Relaxed surfaces of InSeSb (Pnma)

Miller indices refer to the conventional cell with roughly a = 16.8 Å, b = 4.1 Å, c = 5.5 Å. A slab's termination, or an adsorbate's site, needn't be the most stable one. Unless it was free, the lattice is the bulk crystal's, which may come from another functional.

A (101) slab (12 In, 12 Sb and 12 Se atoms), relaxed in r2SCAN+rVV10:
36
Lattice="4.1564 0 0 0 17.6455 0 0 0 30.3182" pbc="T T F"
Se 3.117 4.031 7.045
In 1.039 4.634 8.442
Se 1.039 7.328 8.714
Sb 3.117 1.581 9.465
Sb 1.039 11.171 9.559
In 3.117 7.733 10.273
Sb 1.039 3.039 10.815
In 1.039 13.426 11.177
Sb 3.117 10.335 11.367
In 3.117 0.01 11.842
Se 3.117 14.865 11.843
Se 3.117 5.712 11.966
Se 1.039 0.051 13.574
In 1.039 6.103 13.587
Se 1.039 8.779 13.701
Sb 1.039 12.833 14.283
Sb 3.117 2.826 14.532
In 1.039 15.553 15.035
In 3.117 9.282 15.283
Sb 1.039 4.364 15.786
Sb 3.117 12.002 16.035
Se 3.117 16.056 16.617
In 3.117 1.087 16.731
Se 3.117 7.139 16.744
Se 1.039 1.477 18.352
In 1.039 7.179 18.477
Se 1.039 9.97 18.476
Sb 1.039 14.5 18.951
In 3.117 11.409 19.141
Sb 3.117 4.15 19.503
In 1.039 17.101 20.045
Sb 3.117 13.664 20.759
Sb 1.039 5.608 20.853
Se 3.117 17.507 21.604
In 3.117 2.555 21.876
Se 1.039 3.159 23.273

A (001) slab (12 In, 12 Sb and 12 Se atoms), relaxed in r2SCAN+rVV10:
36
Lattice="4.1564 0 0 0 16.9113 0 0 0 31.7161" pbc="T T F"
Se 1.039 5.905 7.089
In 3.117 5.477 8.582
Sb 1.039 8.677 8.719
Se 3.117 2.978 9.471
Sb 3.117 7.646 10.415
In 1.039 10.59 10.881
In 1.039 2.936 11.122
Sb 3.117 16.432 11.271
Se 1.039 5.404 12.119
Se 3.117 11.769 12.115
Sb 1.039 0.715 12.858
In 3.117 14.238 12.994
Sb 1.039 9.139 13.75
In 3.117 5.556 13.764
Se 3.117 3.079 14.706
Se 1.039 14.024 14.663
Sb 3.117 7.923 15.292
In 1.039 11.465 15.331
In 1.039 3.009 16.385
Sb 3.117 16.379 16.424
Se 3.117 11.535 17.01
Se 1.039 5.568 17.053
Sb 1.039 0.684 17.966
In 3.117 14.011 17.952
In 3.117 5.783 18.722
Sb 1.039 9.17 18.858
Se 3.117 3.313 19.602
Se 1.039 13.86 19.597
Sb 3.117 7.977 20.445
In 1.039 11.391 20.594
In 1.039 2.134 20.835
Sb 3.117 16.102 21.301
Se 3.117 11.434 22.245
Sb 1.039 0.222 22.997
In 3.117 13.933 23.134
Se 1.039 14.361 24.627
